Relaxed crystal structures

In2Nb3S6 (R32), relaxed in r2SCAN+rVV10:
{"group": "R32", "cell": {"a": 5.806, "c": 24.321}, "sites": [["In", "6c", 0, 0, 0.1498], ["Nb", "3a", 0, 0, 0], ["Nb", "6c", 0, 0, 0.3331], ["S", "18f", 0.0009, 0.3357, 0.0639]]}

CsNb3S6 (P-62m), relaxed in r2SCAN+rVV10:
{"group": "P-62m", "cell": {"a": 5.816, "c": 17.587}, "sites": [["Cs", "2e", 0, 0, 0.2513], ["Nb", "1a", 0, 0, 0], ["Nb", "2c", "1/3", "2/3", 0], ["Nb", "3g", 0.6704, 0, 0.5], ["S", "6i", 0.3348, 0, 0.088], ["S", "6i", 0.3374, 0, 0.4121]]}

NbIn7S2 (P-6m2), relaxed in r2SCAN+rVV10:
{"group": "P-6m2", "cell": {"a": 3.305, "c": 25.105}, "sites": [["In", "1a", 0, 0, 0], ["In", "2i", "2/3", "1/3", 0.1062], ["In", "2h", "1/3", "2/3", 0.2149], ["In", "2g", 0, 0, 0.3294], ["S", "2g", 0, 0, 0.4378], ["Nb", "1d", "1/3", "2/3", 0.5]]}

NbPb7S2 (P-6m2), relaxed in r2SCAN+rVV10:
{"group": "P-6m2", "cell": {"a": 3.417, "c": 26.566}, "sites": [["Pb", "1a", 0, 0, 0], ["Pb", "2i", "2/3", "1/3", 0.1127], ["Pb", "2h", "1/3", "2/3", 0.2191], ["Pb", "2g", 0, 0, 0.3349], ["S", "2g", 0, 0, 0.4427], ["Nb", "1d", "1/3", "2/3", 0.5]]}

PbNb2S2 (P-3m1), relaxed in PBE:
{"group": "P-3m1", "cell": {"a": 3.289, "c": 11.476}, "sites": [["Pb", "1a", 0, 0, 0], ["S", "2c", 0, 0, 0.2605], ["Nb", "2d", "1/3", "2/3", 0.3961]]}

PbNb2S3 (P-6m2), relaxed in PBE:
{"group": "P-6m2", "cell": {"a": 3.362, "c": 12.337}, "sites": [["Pb", "1a", 0, 0, 0], ["S", "2g", 0, 0, 0.2426], ["S", "1b", 0, 0, 0.5], ["Nb", "2h", "1/3", "2/3", 0.3674]]}

Nb2Pb15S3 (P-6m2), relaxed in r2SCAN+rVV10:
{"group": "P-6m2", "cell": {"a": 3.423, "c": 53.18}, "sites": [["Pb", "1c", "1/3", "2/3", 0], ["Pb", "2g", 0, 0, 0.0552], ["Pb", "2i", "2/3", "1/3", 0.1097], ["Pb", "2h", "1/3", "2/3", 0.1647], ["Pb", "2g", 0, 0, 0.2197], ["Pb", "2i", "2/3", "1/3", 0.2751], ["Pb", "2h", "1/3", "2/3", 0.329], ["Pb", "2g", 0, 0, 0.384], ["S", "2g", 0, 0, 0.4411], ["S", "1b", 0, 0, 0.5], ["Nb", "2h", "1/3", "2/3", 0.4695]]}
